Crystal record: Ag4AsI (I4/mmm)

Ag4AsI was built from Na4BiBr (I4/mmm; itself a randomly generated crystal) by replacing Br by I, then replacing Bi by As, then replacing Na by Ag.

Structure relaxed by PBE in the program VASP. Relaxed separately: the machine-learned potential PET-OMAD-S, revTPSS (VASP) and LDA (GPAW).

Computing times, on virtual CPUs of a shared server
Method | k-points | One run
PBE (VASP) | 8×8×8 | not given
LDA (GPAW) | 8×8×8 | 2.2 min on 2 CPUs
revTPSS (VASP) | 8×8×8 | not given
HSE06 (VASP) | 4×4×4 | not given
PET-OMAD-S | n/a | 1.7 s on 1 CPU
One run is the wall time to compute the 6-atom cell from scratch, at fixed geometry with those k-points, plus any analysis of its bands, orbitals and charges, which differs between methods.

A machine-learned potential finds that this structure, once disturbed, distorts and gains at least 237 meV per atom. The density of states is a broadened average over interpolated bands, and can be 20% or more from the value at the Fermi level itself. The formation energy's elemental references include the I2 molecule.

Property | PBE | PET-OMAD-S | revTPSS | LDA
Formation energy (eV/atom) | 0.245 | 0.287 | n/a | 0.252
Volume per atom (Å³) | 23.87 | 22.35 | 22.38 | 21.30
Bulk modulus (GPa) | n/a | 62 | n/a | n/a
Density of states at E_F (states/eV per atom) | 0.37 | n/a | 0.36 | 0.37
Highest phonon at Γ (cm⁻¹) | n/a | 188 | n/a | n/a

It has no band gap in PBE.

At 0 K, local-orbital LDA in the program SIESTA finds it unstable, with imaginary vibration at the zone centre (down to 46i cm⁻¹). In PBE it is unstable against its elements.

The crystal is tetragonal (I4/mmm). Its primitive cell in POSCAR format:
Ag4AsI
1.0
-2.9751 2.9751 4.0457
2.9751 -2.9751 4.0457
2.9751 2.9751 -4.0457
Ag I As
4 1 1
Direct
0 0.5 0
0.5 0 0
0 0 0.5
0.5 0.5 0.5
0 0 0
0.5 0.5 0